Relaxed surfaces of PtSbSe (P213)

Miller indices refer to the conventional cell with roughly a = 6.3 Å. A slab's termination, or an adsorbate's site, needn't be the most stable one. Unless it was free, the lattice is the bulk crystal's, which may come from another functional.

A (100) slab (8 Pt, 8 Sb and 8 Se atoms), relaxed in LDA:
24
Lattice="6.289 0 0 0 6.289 0 0 0 25.308" pbc="T T F"
Sb 0.821 5.309 7.1
Se 2.296 2.222 7.242
Pt 3.094 6.222 8.045
Pt 0.075 3.005 8.094
Se 5.552 0.649 8.56
Sb 3.915 3.828 8.566
Sb 2.354 0.888 10.335
Se 0.799 4.06 10.371
Pt 6.274 0.102 11.111
Pt 3.125 3.297 11.1
Sb 5.523 2.497 11.822
Se 3.916 5.653 11.874
Se 2.374 2.509 13.434
Sb 0.767 5.641 13.486
Pt 3.164 0.152 14.208
Pt 0.015 3.247 14.197
Se 5.49 0.915 14.937
Sb 3.935 4.033 14.973
Sb 2.374 0.684 16.742
Se 0.737 3.793 16.748
Pt 6.214 6.15 17.214
Pt 3.195 3.077 17.263
Se 3.993 5.367 18.066
Sb 5.468 2.165 18.208

A (210) slab (16 Pt, 16 Sb and 16 Se atoms), relaxed in LDA:
48
Lattice="6.289 0 0 0 14.0627 0 0 0 25.5072" pbc="T T F"
Sb 4.915 0.02 8.067
Se 5.795 10.829 8.125
Sb 4.051 3.716 8.245
Se 4.072 7.403 8.287
Pt 3.557 11.778 8.334
Se 1.752 13.387 8.261
Pt 0.067 8.4 8.747
Pt 2.831 1.495 8.77
Sb 0.957 5.928 8.766
Se 0.445 2.643 8.885
Sb 2.458 9.42 8.895
Pt 6.276 12.639 9.945
Pt 3.303 5.635 9.975
Se 5.691 5.324 10.914
Sb 3.891 12.204 10.906
Se 3.981 1.78 11.01
Sb 5.517 8.821 11.112
Pt 0.032 2.868 11.352
Pt 3.106 9.751 11.449
Sb 0.803 0.372 11.614
Sb 2.459 3.84 11.662
Se 0.788 10.898 11.665
Se 2.41 7.325 11.814
Pt 3.186 0.031 12.69
Pt 0.042 7 12.817
Se 5.554 13.769 13.693
Sb 5.604 3.191 13.845
Se 3.933 10.196 13.842
Sb 3.947 6.66 13.893
Pt 6.251 11.344 14.058
Pt 3.176 4.164 14.155
Sb 2.373 12.273 14.395
Se 0.837 5.252 14.497
Se 2.547 1.708 14.593
Sb 0.746 8.89 14.601
Pt 0.158 1.397 15.532
Pt 3.131 8.455 15.562
Se 3.59 4.388 16.622
Sb 5.602 11.674 16.612
Sb 4.102 1.103 16.742
Pt 5.976 5.537 16.737
Pt 3.212 12.694 16.76
Se 4.896 7.707 17.246
Pt 0.413 9.316 17.173
Se 0.927 13.691 17.22
Sb 0.906 3.315 17.263
Sb 1.771 7.011 17.44
Se 2.651 10.265 17.382

A (110) slab (12 Pt, 12 Sb and 12 Se atoms), relaxed in LDA:
36
Lattice="6.289 0 0 0 8.894 0 0 0 27.7236" pbc="T T F"
Se 5.766 6.625 7.399
Sb 2.441 5.587 8.265
Se 3.992 3.414 8.405
Pt 0.073 4.476 8.526
Pt 6.199 8.676 8.579
Sb 3.652 8.854 9.083
Sb 0.819 2.118 9.258
Pt 3.182 2.204 10.503
Sb 5.44 5.618 10.599
Pt 3.049 6.685 10.635
Se 0.759 7.764 10.661
Se 5.571 2.197 11.527
Se 2.359 4.425 11.687
Sb 2.37 1.095 12.702
Pt 6.268 0.023 12.781
Pt 6.283 4.392 12.762
Se 3.904 7.85 12.76
Sb 3.901 4.458 13.841
Sb 0.757 6.659 13.883
Pt 3.123 2.2 14.943
Sb 5.514 1.129 15.021
Se 0.76 3.267 14.964
Pt 3.139 6.726 14.962
Se 5.503 6.693 16.037
Se 2.427 0.027 16.197
Se 3.903 3.353 17.062
Pt 6.193 4.433 17.088
Sb 2.295 5.499 17.124
Pt 0.038 0.019 17.221
Sb 3.964 0.106 18.465
Sb 0.508 2.263 18.64
Pt 3.055 2.442 19.144
Pt 3.218 6.641 19.198
Se 0.848 7.703 19.319
Sb 5.586 5.53 19.458
Se 2.622 4.492 20.325

A (201) slab (16 Pt, 16 Sb and 16 Se atoms), relaxed in LDA with the first 17 atoms held:
48
Lattice="6.289 0 0 0 14.0627 0 0 0 25.55" pbc="T T F"
Se 2.395 12.321 10.709
Se 5.539 10.179 11.315
Se 0.75 6.631 11.38
Pt 3.119 5.637 11.75
Pt 0.026 12.622 11.727
Sb 0.797 1.05 12.052
Sb 5.492 4.555 12.072
Sb 2.347 9.507 12.765
Sb 3.942 13.013 12.785
Pt 3.17 1.441 13.11
Pt 6.263 8.426 13.087
Se 2.395 3.883 13.522
Se 3.894 7.432 13.457
Se 5.539 1.742 14.128
Se 0.75 12.256 14.193
Pt 0.026 4.184 14.539
Pt 3.119 11.262 14.562
Se 1.869 6.983 7.359
Sb 2.332 12.369 7.358
Se 4.043 10.413 7.974
Pt 0.063 11.307 7.997
Pt 3.623 5.605 8.24
Se 5.758 4.462 8.373
Se 0.868 1.186 8.579
Sb 1.09 9.166 8.898
Pt 0.034 6.801 9.028
Pt 3.04 0.108 9.139
Sb 5.498 13.304 9.228
Sb 2.396 4.001 9.85
Sb 4.03 7.379 10.019
Pt 0.016 2.848 10.296
Pt 3.197 9.838 10.334
Se 3.896 1.917 10.632
Sb 5.492 10.201 14.794
Sb 0.759 6.734 15.048
Sb 2.273 0.836 15.615
Sb 3.961 4.747 15.617
Pt 3.205 7.236 15.879
Pt 6.106 13.98 15.87
Se 3.874 12.844 16.359
Se 2.493 9.558 16.495
Pt 3.061 2.797 16.945
Se 0.756 3.693 16.944
Se 5.452 7.508 17.002
Pt 0.109 9.848 17.126
Sb 5.329 1.766 17.608
Sb 0.546 12.348 17.887
Sb 4.432 10.907 18.43
